Relaxed structures: P42/mnm MgTa2O6(101) on P3221 SiO2(10-10)

1 cell of MgTa2O6(101) on 2 of SiO2(10-10), with [010] along [1-210]; the film is strained by +4.4% and +3.6% in the plane and −3.4% along its normal. The learned potential PET-MAD placed the film on the substrate, for up to three pairs of terminations. DFT then relaxed up to 6 Å on each side of the interface, with the rest of the substrate held and the rest of the film rigid, and the same atoms of each slab alone.

The interface (10 Mg, 120 O, 30 Si and 20 Ta atoms), relaxed in r2SCAN+rVV10:
180
Lattice="4.874 0 0 0 10.7655 0 0 0 56" pbc="T T F"
O 4.473 4.505 6.929
O 4.473 9.888 6.929
Si 4.843 3.753 8.18
Si 4.843 9.136 8.18
O 4.135 2.419 8.722
O 4.135 7.802 8.722
O 1.075 4.196 9.276
O 1.075 9.578 9.276
O 2.128 1.178 9.866
O 2.128 6.56 9.866
Si 3.595 1.794 10.112
Si 3.595 7.177 10.112
Si 1.16 5.38 10.388
Si 1.16 10.763 10.388
O 4.555 0.599 10.618
O 4.555 5.982 10.618
O 3.562 2.972 11.214
O 3.562 8.355 11.214
O 1.696 4.76 11.771
O 1.696 10.143 11.771
Si 2.619 3.579 12.374
Si 2.619 8.961 12.374
O 1.676 2.396 12.939
O 1.676 7.778 12.939
O 3.544 4.193 13.539
O 3.544 9.575 13.539
O 4.529 1.19 14.108
O 4.529 6.573 14.108
Si 1.132 1.794 14.334
Si 1.132 7.177 14.334
Si 3.569 0 14.634
Si 3.569 5.383 14.634
O 2.092 0.604 14.859
O 2.092 5.987 14.859
O 1.107 2.984 15.428
O 1.107 8.367 15.428
O 4.112 4.779 16.026
O 4.112 10.161 16.026
Si 0.173 3.588 16.594
Si 0.173 8.971 16.594
O 4.112 2.398 17.162
O 4.112 7.781 17.162
O 1.107 4.193 17.76
O 1.107 9.575 17.76
O 2.092 1.19 18.329
O 2.092 6.573 18.329
Si 3.569 1.794 18.555
Si 3.569 7.177 18.555
Si 1.132 0 18.855
Si 1.132 5.383 18.855
O 4.529 0.604 19.081
O 4.529 5.987 19.081
O 3.544 2.984 19.649
O 3.544 8.367 19.649
O 1.675 4.779 20.247
O 1.675 10.161 20.247
Si 2.61 3.588 20.815
Si 2.61 8.971 20.815
O 1.675 2.398 21.383
O 1.675 7.781 21.383
O 3.544 4.193 21.981
O 3.544 9.575 21.981
O 4.529 1.19 22.55
O 4.529 6.573 22.55
Si 1.132 1.794 22.776
Si 1.132 7.177 22.776
Si 3.578 0 23.076
Si 3.57 5.38 23.077
O 2.098 0.603 23.298
O 2.092 5.985 23.296
O 1.08 2.96 23.885
O 1.121 8.357 23.877
O 4.106 4.774 24.468
O 4.175 10.204 24.46
Si 0.232 3.65 25.067
Si 0.333 9.118 25.06
O 4.248 2.563 25.889
O 4.304 8.033 25.858
O 1.3 4.393 26.011
O 1.429 9.813 26.014
O 2.517 6.468 26.981
O 2.361 1.299 27.167
Si 3.875 7.287 27.2
Si 3.881 1.833 27.292
Si 1.442 5.313 27.309
Si 1.421 10.756 27.345
O 4.781 0.512 27.51
O 0.093 6.158 27.647
O 4.145 2.878 28.51
O 3.936 8.192 28.536
O 1.607 4.407 28.623
O 1.853 9.824 28.582
Mg 0.102 6.918 29.677
Ta 0.429 3.511 29.914
O 1.32 1.758 29.963
O 1.954 7.126 30.032
Ta 2.837 9.102 30.064
O 4.241 5.169 30.259
O 4.033 10.515 30.299
O 1.849 4.288 31.228
O 3.965 7.808 31.266
O 1.489 9.691 31.269
Ta 0.47 0.793 31.373
Ta 2.74 5.976 31.416
O 4.365 2.515 31.469
O 1.892 1.258 32.629
O 1.392 6.644 32.646
Mg 2.854 3.213 32.743
Mg 0.405 8.653 32.729
O 3.806 5.255 32.914
O 4.34 10.624 32.913
O 1.288 3.981 33.975
O 1.982 9.35 33.979
Ta 2.955 0.436 34.133
Ta 0.334 5.835 34.164
O 3.818 2.189 34.31
O 4.324 7.573 34.312
O 1.38 1.196 35.257
O 1.888 6.58 35.26
Ta 0.51 2.938 35.431
Ta 2.762 8.323 35.434
O 4.407 4.783 35.592
O 3.735 10.165 35.593
O 1.895 3.513 36.675
O 1.372 8.898 36.675
Mg 0.416 0.124 36.81
Mg 2.857 5.51 36.812
O 4.332 2.107 36.944
O 3.813 7.493 36.944
O 1.968 0.84 38.027
O 1.3 6.223 38.025
Ta 2.947 2.691 38.184
Ta 0.324 8.077 38.188
O 3.818 4.431 38.356
O 4.324 9.815 38.358
O 1.38 3.438 39.303
O 1.888 8.822 39.306
Ta 0.51 5.18 39.477
Ta 2.762 10.565 39.48
O 3.735 1.641 39.639
O 4.407 7.025 39.638
O 1.372 0.374 40.72
O 1.895 5.755 40.721
Mg 0.416 2.365 40.856
Mg 2.857 7.752 40.858
O 4.332 4.348 40.99
O 3.813 9.735 40.99
O 1.968 3.082 42.073
O 1.3 8.465 42.071
Ta 2.947 4.933 42.229
Ta 0.324 10.319 42.234
O 4.324 1.291 42.404
O 3.818 6.672 42.402
O 1.38 5.68 43.349
O 1.888 0.298 43.352
Ta 2.762 2.042 43.526
Ta 0.51 7.422 43.523
O 3.721 3.901 43.69
O 4.429 9.278 43.702
O 1.329 2.635 44.694
O 1.894 7.989 44.795
Mg 0.466 4.635 44.894
Mg 2.898 9.914 44.879
O 3.786 1.207 44.994
O 4.307 6.64 45.066
O 1.362 10.723 46.044
Ta 0.342 1.74 46.215
O 1.86 5.347 46.221
O 4.32 3.55 46.381
Ta 2.907 7.1 46.376
O 3.847 8.899 46.667
O 1.72 2.586 47.285
Ta 2.998 4.205 47.526
O 1.504 8.026 47.454
Ta 0.655 9.688 47.47
O 4.309 0.777 47.604
O 3.646 6.012 47.806
Mg 2.687 1.391 48.615
O 1.554 10.524 48.843
O 3.274 3.297 49.075

The strained slab of P42/mnm MgTa2O6(101) alone (10 Mg, 60 O and 20 Ta atoms), relaxed in r2SCAN+rVV10:
90
Lattice="4.874 0 0 0 10.7655 0 0 0 33.6" pbc="T T F"
O 0.85 4.561 6.554
O 4.015 8.095 6.774
Mg 0.266 6.463 7.014
O 1.206 1.844 7.815
O 1.882 7.104 8.033
Ta 0.558 3.65 8.098
Ta 3.083 8.901 8.136
O 3.935 10.583 8.18
O 4.152 5.27 8.342
O 1.416 9.729 8.965
Ta 0.46 0.742 9.225
O 1.875 4.316 9.245
O 4.301 2.513 9.408
Ta 2.787 6.11 9.439
O 3.803 7.907 9.576
O 1.877 1.209 10.549
O 1.344 6.643 10.636
Mg 2.895 3.229 10.743
Mg 0.47 8.699 10.744
O 4.349 10.631 10.828
O 3.766 5.24 10.943
O 1.281 3.966 11.94
O 2.003 9.341 11.915
Ta 2.955 0.441 12.062
Ta 0.32 5.834 12.144
O 3.818 2.183 12.279
O 4.325 7.568 12.281
O 1.38 1.191 13.226
O 1.889 6.575 13.228
Ta 0.511 2.933 13.4
Ta 2.763 8.318 13.402
O 4.408 4.778 13.56
O 3.736 10.16 13.562
O 1.895 3.508 14.643
O 1.373 8.893 14.643
Mg 0.417 0.118 14.778
Mg 2.857 5.505 14.78
O 4.332 2.101 14.913
O 3.814 7.488 14.912
O 1.969 0.835 15.995
O 1.301 6.218 15.994
Ta 2.948 2.685 16.152
Ta 0.324 8.072 16.157
O 3.818 4.425 16.325
O 4.325 9.809 16.327
O 1.38 3.432 17.272
O 1.889 8.817 17.274
Ta 0.511 5.175 17.446
Ta 2.763 10.56 17.448
O 3.736 1.636 17.608
O 4.408 7.02 17.607
O 1.373 0.369 18.689
O 1.895 5.75 18.689
Mg 0.417 2.36 18.824
Mg 2.857 7.747 18.826
O 4.332 4.343 18.959
O 3.814 9.73 18.958
O 1.969 3.077 20.041
O 1.301 8.46 20.04
Ta 2.948 4.927 20.198
Ta 0.324 10.313 20.203
O 4.325 1.286 20.373
O 3.818 6.667 20.371
O 1.889 0.293 21.32
O 1.38 5.674 21.317
Ta 2.763 2.037 21.494
Ta 0.511 7.417 21.492
O 3.722 3.896 21.659
O 4.43 9.273 21.671
O 1.33 2.63 22.662
O 1.894 7.984 22.764
Mg 2.898 9.909 22.848
Mg 0.467 4.629 22.863
O 3.786 1.201 22.963
O 4.308 6.635 23.035
O 1.362 10.718 24.012
Ta 0.343 1.734 24.184
O 1.861 5.342 24.189
O 4.32 3.545 24.349
Ta 2.908 7.094 24.344
O 3.848 8.893 24.636
O 1.721 2.581 25.253
O 1.505 8.021 25.423
Ta 0.655 9.683 25.438
Ta 2.998 4.2 25.495
O 4.309 0.772 25.573
O 3.646 6.007 25.774
Mg 2.688 1.385 26.583
O 1.555 10.518 26.811
O 3.275 3.291 27.044

The interface (10 Mg, 120 O, 30 Si and 20 Ta atoms), relaxed in r2SCAN+rVV10:
180
Lattice="4.874 0 0 0 10.7655 0 0 0 56" pbc="T T F"
O 0.984 3.945 7.351
O 0.984 9.328 7.351
O 2.753 0.761 7.589
O 2.753 6.143 7.589
Si 1.468 5.165 8.14
Si 1.468 10.547 8.14
O 0.406 1.032 8.447
Si 3.839 1.584 8.358
O 0.406 6.415 8.447
Si 3.839 6.967 8.358
O 3.558 2.802 9.302
O 3.558 8.185 9.302
O 1.97 4.863 9.705
O 1.97 10.246 9.705
Si 2.636 3.586 10.4
Si 2.636 8.969 10.4
O 1.626 2.47 10.975
O 1.626 7.852 10.975
O 3.572 4.16 11.586
O 3.572 9.543 11.586
O 4.532 1.18 12.109
O 4.532 6.563 12.109
Si 1.129 1.802 12.354
Si 1.129 7.185 12.354
Si 3.569 0 12.655
Si 3.569 5.383 12.655
O 2.092 0.604 12.881
O 2.092 5.987 12.881
O 1.107 2.984 13.449
O 1.107 8.367 13.449
O 4.112 4.779 14.047
O 4.112 10.161 14.047
Si 0.173 3.588 14.616
Si 0.173 8.971 14.616
O 4.112 2.398 15.184
O 4.112 7.781 15.184
O 1.107 4.193 15.782
O 1.107 9.575 15.782
O 2.092 1.19 16.35
O 2.092 6.573 16.35
Si 3.569 1.794 16.576
Si 3.569 7.177 16.576
Si 1.132 0 16.876
Si 1.132 5.383 16.876
O 4.529 0.604 17.102
O 4.529 5.987 17.102
O 3.544 2.984 17.67
O 3.544 8.367 17.67
O 1.675 4.779 18.268
O 1.675 10.161 18.268
Si 2.61 3.588 18.837
Si 2.61 8.971 18.837
O 1.675 2.398 19.405
O 1.675 7.781 19.405
O 3.544 4.193 20.003
O 3.544 9.575 20.003
O 4.529 1.19 20.571
O 4.529 6.573 20.571
Si 1.132 1.794 20.797
Si 1.132 7.177 20.797
Si 3.569 0 21.097
Si 3.569 5.383 21.097
O 2.092 0.604 21.323
O 2.092 5.987 21.323
O 1.107 2.984 21.891
O 1.107 8.367 21.891
O 4.083 4.766 22.488
O 4.145 10.158 22.481
Si 0.142 3.569 23.028
Si 0.111 8.902 23.062
O 4.121 2.32 23.517
O 3.972 7.739 23.55
O 1.016 4.142 24.237
O 0.911 9.389 24.388
O 2.357 0.731 24.453
O 1.952 6.55 24.715
Si 3.603 1.654 24.876
Si 3.424 7.153 24.964
Si 1.005 5.372 25.289
Si 1.259 10.675 25.29
O 4.394 5.967 25.478
O 4.801 0.802 25.612
O 3.095 2.762 25.898
O 3.354 8.334 26.058
O 1.55 4.767 26.664
O 1.896 10.38 26.769
Si 2.403 3.49 27.157
Si 2.857 9.144 27.371
O 3.602 3.97 28.136
O 4.193 9.679 28.135
O 1.577 2.514 28.155
O 1.842 8.3 28.297
Mg 0.481 0.884 28.431
O 4.527 6.955 29.474
O 3.81 1.5 29.559
Ta 0.467 8.709 29.626
Ta 2.894 3.415 29.838
O 1.45 10.482 29.78
O 1.72 4.9 29.941
O 3.876 9.476 30.775
O 4.297 4.107 30.873
Ta 0.409 5.95 30.939
Ta 2.942 0.457 30.957
O 1.928 2.235 31.096
O 1.353 7.74 31.108
O 4.343 1.029 32.22
O 3.837 6.428 32.175
Mg 0.468 3.067 32.373
Mg 2.896 8.439 32.353
O 1.389 5.069 32.509
O 1.924 10.396 32.474
O 3.759 3.769 33.557
O 4.452 9.151 33.555
Ta 0.534 0.246 33.718
Ta 2.793 5.627 33.718
O 1.419 1.987 33.893
O 1.925 7.369 33.891
O 3.855 0.995 34.84
O 4.363 6.376 34.838
Ta 2.981 2.738 35.014
Ta 0.359 8.118 35.012
O 2.008 4.58 35.174
O 1.336 9.963 35.173
O 4.371 3.313 36.255
O 3.848 8.693 36.256
Mg 0.453 5.304 36.391
Mg 2.886 10.691 36.392
O 1.93 1.907 36.524
O 1.411 7.287 36.525
O 4.443 0.638 37.606
O 3.775 6.02 37.607
Ta 0.545 2.491 37.769
Ta 2.796 7.871 37.764
O 1.419 4.229 37.939
O 1.925 9.611 37.937
O 3.855 3.237 38.886
O 4.363 8.618 38.884
Ta 2.981 4.98 39.06
Ta 0.359 10.36 39.058
O 1.336 1.439 39.219
O 2.008 6.821 39.22
O 3.848 0.169 40.302
O 4.371 5.555 40.301
Mg 2.886 2.167 40.438
Mg 0.453 7.546 40.436
O 1.93 4.149 40.57
O 1.411 9.528 40.571
O 4.443 2.88 41.652
O 3.775 8.262 41.653
Ta 0.545 4.733 41.815
Ta 2.796 10.113 41.81
O 1.925 1.087 41.983
O 1.419 6.471 41.985
O 4.363 0.094 42.93
O 3.855 5.479 42.932
Ta 0.359 1.837 43.104
Ta 2.981 7.222 43.106
O 1.314 3.693 43.283
O 2.022 9.081 43.271
O 4.413 7.816 44.274
O 3.849 2.403 44.376
Mg 2.845 4.329 44.46
Mg 0.403 9.815 44.475
O 1.436 1.055 44.647
O 1.957 6.387 44.575
O 4.381 5.138 45.624
Ta 0.527 6.92 45.796
O 3.883 10.527 45.802
Ta 2.836 1.514 45.956
O 1.423 8.73 45.961
O 1.896 3.313 46.248
O 4.023 7.766 46.865
O 4.239 2.441 47.035
Ta 0.214 4.103 47.05
Ta 2.745 9.385 47.107
O 1.434 5.957 47.185
O 2.097 0.427 47.386
Mg 3.056 6.571 48.195
O 4.189 4.938 48.423
O 2.469 8.477 48.656
